Relaxed structures from a DFT study of atomic H adsorbed on Mo(110) precovered with 5.3 C per nm²

They can include metastable forms and reference structures, such as a clean host or a free molecule. Learned potentials proposed many of the starting structures, and made any amorphous part.

A slab (C6HMo64), relaxed in rev-vdW-DF2 with the first 32 atoms held:
71
Lattice="10.9074 0 0 -3.6358 10.2836 0 0 0 20" pbc="T T F"
Mo 0 0 6
Mo 2.727 0 6
Mo 5.454 0 6
Mo 8.181 0 6
Mo -0.909 2.571 6
Mo 1.818 2.571 6
Mo 4.545 2.571 6
Mo 7.272 2.571 6
Mo -1.818 5.142 6
Mo 0.909 5.142 6
Mo 3.636 5.142 6
Mo 6.363 5.142 6
Mo -2.727 7.713 6
Mo 0 7.713 6
Mo 2.727 7.713 6
Mo 5.454 7.713 6
Mo 0.909 1.285 8.226
Mo 3.636 1.285 8.226
Mo 6.363 1.285 8.226
Mo 9.089 1.285 8.226
Mo 0 3.856 8.226
Mo 2.727 3.856 8.226
Mo 5.454 3.856 8.226
Mo 8.181 3.856 8.226
Mo -0.909 6.427 8.226
Mo 1.818 6.427 8.226
Mo 4.545 6.427 8.226
Mo 7.272 6.427 8.226
Mo -1.818 8.998 8.226
Mo 0.909 8.998 8.226
Mo 3.636 8.998 8.226
Mo 6.363 8.998 8.226
Mo 7.287 2.559 10.432
Mo -1.795 5.144 10.389
Mo 6.413 5.142 10.405
Mo 3.666 5.169 10.413
Mo -2.726 7.719 10.429
Mo -0.023 7.713 10.41
Mo 2.704 7.737 10.424
Mo 5.423 0.005 10.521
Mo 8.172 0.015 10.477
Mo 10.001 2.525 10.458
Mo 1.813 2.562 10.491
Mo 4.561 2.595 10.527
Mo 0.951 5.151 10.51
Mo 5.418 7.711 10.498
Mo -0.944 10.276 10.453
Mo 7.261 10.257 10.523
Mo 3.61 0.949 12.644
Mo 9.17 1.144 12.6
Mo -0.177 3.887 12.56
Mo 8.165 3.902 12.596
Mo -1.999 9.05 12.591
Mo 6.385 1.713 12.716
Mo 2.86 3.864 12.658
Mo -0.824 6.372 12.666
Mo 7.524 6.404 12.664
Mo 3.472 9.135 12.667
Mo 5.593 4.508 12.758
Mo 3.833 6.48 12.78
Mo 0.8 8.435 12.75
Mo 6.008 8.521 12.809
Mo 1.062 1.66 12.902
C 4.598 2.735 12.892
C 1.74 10.242 12.856
C 7.207 10.21 12.929
C 5.719 6.508 13.536
H 7.952 2.21 13.715
C 2.32 7.471 13.657
Mo 1.323 5.679 13.903
C 1.307 3.486 13.953

A slab (C6HMo64), relaxed in rev-vdW-DF2 with the first 32 atoms held:
71
Lattice="10.9074 0 0 -3.6358 10.2836 0 0 0 20" pbc="T T F"
Mo 0 0 6
Mo 2.727 0 6
Mo 5.454 0 6
Mo 8.181 0 6
Mo -0.909 2.571 6
Mo 1.818 2.571 6
Mo 4.545 2.571 6
Mo 7.272 2.571 6
Mo -1.818 5.142 6
Mo 0.909 5.142 6
Mo 3.636 5.142 6
Mo 6.363 5.142 6
Mo -2.727 7.713 6
Mo 0 7.713 6
Mo 2.727 7.713 6
Mo 5.454 7.713 6
Mo 0.909 1.285 8.226
Mo 3.636 1.285 8.226
Mo 6.363 1.285 8.226
Mo 9.089 1.285 8.226
Mo 0 3.856 8.226
Mo 2.727 3.856 8.226
Mo 5.454 3.856 8.226
Mo 8.181 3.856 8.226
Mo -0.909 6.427 8.226
Mo 1.818 6.427 8.226
Mo 4.545 6.427 8.226
Mo 7.272 6.427 8.226
Mo -1.818 8.998 8.226
Mo 0.909 8.998 8.226
Mo 3.636 8.998 8.226
Mo 6.363 8.998 8.226
Mo -0.903 2.558 10.449
Mo 0.865 5.131 10.446
Mo 9.072 5.146 10.377
Mo 6.372 5.197 10.407
Mo 5.424 7.705 10.414
Mo -0.918 10.265 10.444
Mo 0.011 0.001 10.483
Mo 8.201 0.011 10.46
Mo 1.866 2.547 10.484
Mo 4.587 2.565 10.455
Mo 7.273 2.572 10.473
Mo 3.628 5.116 10.471
Mo -0.016 7.712 10.451
Mo 2.688 7.676 10.525
Mo 8.174 7.725 10.468
Mo 1.838 10.268 10.546
Mo 8.136 3.969 12.607
Mo 4.466 6.505 12.58
Mo 7.296 6.468 12.606
Mo 6.226 8.76 12.648
Mo 3.722 1.027 12.656
Mo 9.236 1.266 12.657
Mo -0.293 3.901 12.668
Mo 5.676 4.206 12.711
Mo -1.042 6.439 12.664
Mo -1.94 9.239 12.709
Mo 3.672 9.296 12.663
Mo 1.157 1.79 12.821
Mo 3.166 3.679 12.808
Mo 1.656 5.767 12.797
Mo 0.881 8.496 12.796
C 1.86 10.237 12.844
Mo 6.453 1.7 12.851
C 2.701 7.516 12.916
C 0.022 0.141 13.095
C 4.744 2.581 13.563
C 1.401 3.792 13.712
H 8.038 2.312 13.788
C -0.786 8.016 13.815

A slab (C6HMo64), relaxed in rev-vdW-DF2 with the first 32 atoms held:
71
Lattice="10.9074 0 0 -3.6358 10.2836 0 0 0 20" pbc="T T F"
Mo 0 0 6
Mo 2.727 0 6
Mo 5.454 0 6
Mo 8.181 0 6
Mo -0.909 2.571 6
Mo 1.818 2.571 6
Mo 4.545 2.571 6
Mo 7.272 2.571 6
Mo -1.818 5.142 6
Mo 0.909 5.142 6
Mo 3.636 5.142 6
Mo 6.363 5.142 6
Mo -2.727 7.713 6
Mo 0 7.713 6
Mo 2.727 7.713 6
Mo 5.454 7.713 6
Mo 0.909 1.285 8.226
Mo 3.636 1.285 8.226
Mo 6.363 1.285 8.226
Mo 9.089 1.285 8.226
Mo 0 3.856 8.226
Mo 2.727 3.856 8.226
Mo 5.454 3.856 8.226
Mo 8.181 3.856 8.226
Mo -0.909 6.427 8.226
Mo 1.818 6.427 8.226
Mo 4.545 6.427 8.226
Mo 7.272 6.427 8.226
Mo -1.818 8.998 8.226
Mo 0.909 8.998 8.226
Mo 3.636 8.998 8.226
Mo 6.363 8.998 8.226
Mo -0.902 2.56 10.437
Mo 0.864 5.133 10.443
Mo 9.069 5.138 10.385
Mo 6.377 5.199 10.401
Mo -0.018 7.71 10.45
Mo 5.431 7.717 10.432
Mo -0.913 10.268 10.443
Mo 0.01 0.004 10.492
Mo 8.194 0.011 10.458
Mo 1.871 2.549 10.48
Mo 4.589 2.56 10.455
Mo 7.275 2.574 10.458
Mo 3.628 5.109 10.468
Mo 2.694 7.668 10.53
Mo 8.175 7.723 10.475
Mo 1.838 10.26 10.548
Mo 9.204 1.279 12.608
Mo 8.135 3.949 12.589
Mo 7.33 6.443 12.62
Mo 4.458 6.501 12.601
Mo 3.723 1.016 12.663
Mo -0.308 3.882 12.68
Mo 5.701 4.173 12.689
Mo -1.029 6.431 12.67
Mo 6.204 8.75 12.71
Mo -1.933 9.222 12.695
Mo 3.661 9.285 12.668
Mo 6.448 1.683 12.798
Mo 1.165 1.78 12.805
Mo 3.187 3.668 12.82
Mo 1.66 5.741 12.792
Mo 0.88 8.483 12.806
C 2.693 7.498 12.908
C 1.854 10.218 12.88
C 0.01 0.136 13.015
C 4.762 2.568 13.574
C 1.403 3.771 13.7
H 5.989 7.187 13.834
C -0.792 8.009 13.823

A slab (C6Mo64), relaxed in rev-vdW-DF2 with the first 32 atoms held:
70
Lattice="10.9074 0 0 -3.6358 10.2836 0 0 0 20" pbc="T T F"
Mo 0 0 6
Mo 2.727 0 6
Mo 5.454 0 6
Mo 8.181 0 6
Mo -0.909 2.571 6
Mo 1.818 2.571 6
Mo 4.545 2.571 6
Mo 7.272 2.571 6
Mo -1.818 5.142 6
Mo 0.909 5.142 6
Mo 3.636 5.142 6
Mo 6.363 5.142 6
Mo -2.727 7.713 6
Mo 0 7.713 6
Mo 2.727 7.713 6
Mo 5.454 7.713 6
Mo 0.909 1.285 8.226
Mo 3.636 1.285 8.226
Mo 6.363 1.285 8.226
Mo 9.089 1.285 8.226
Mo 0 3.856 8.226
Mo 2.727 3.856 8.226
Mo 5.454 3.856 8.226
Mo 8.181 3.856 8.226
Mo -0.909 6.427 8.226
Mo 1.818 6.427 8.226
Mo 4.545 6.427 8.226
Mo 7.272 6.427 8.226
Mo -1.818 8.998 8.226
Mo 0.909 8.998 8.226
Mo 3.636 8.998 8.226
Mo 6.363 8.998 8.226
Mo 7.293 2.566 10.42
Mo -1.796 5.133 10.397
Mo 6.41 5.145 10.41
Mo 3.668 5.166 10.414
Mo -2.724 7.723 10.429
Mo -0.024 7.709 10.412
Mo 2.704 7.736 10.422
Mo 5.422 0.004 10.52
Mo 8.169 0.012 10.474
Mo 10.005 2.526 10.451
Mo 1.815 2.561 10.492
Mo 4.566 2.59 10.528
Mo 0.954 5.151 10.514
Mo 5.419 7.712 10.499
Mo -0.943 10.277 10.46
Mo 7.261 10.258 10.522
Mo 9.162 1.169 12.559
Mo -0.179 3.881 12.569
Mo 8.169 3.894 12.595
Mo -2 9.048 12.599
Mo 3.61 0.939 12.655
Mo 6.396 1.698 12.658
Mo 2.873 3.852 12.66
Mo -0.825 6.374 12.673
Mo 7.524 6.402 12.658
Mo 3.47 9.125 12.667
Mo 5.609 4.493 12.774
Mo 3.846 6.474 12.777
Mo 0.803 8.431 12.75
Mo 6.016 8.521 12.809
Mo 1.063 1.654 12.908
C 4.61 2.723 12.899
C 1.741 10.236 12.872
C 7.202 10.213 12.938
C 5.726 6.499 13.541
C 2.329 7.462 13.65
Mo 1.333 5.674 13.896
C 1.314 3.49 13.952
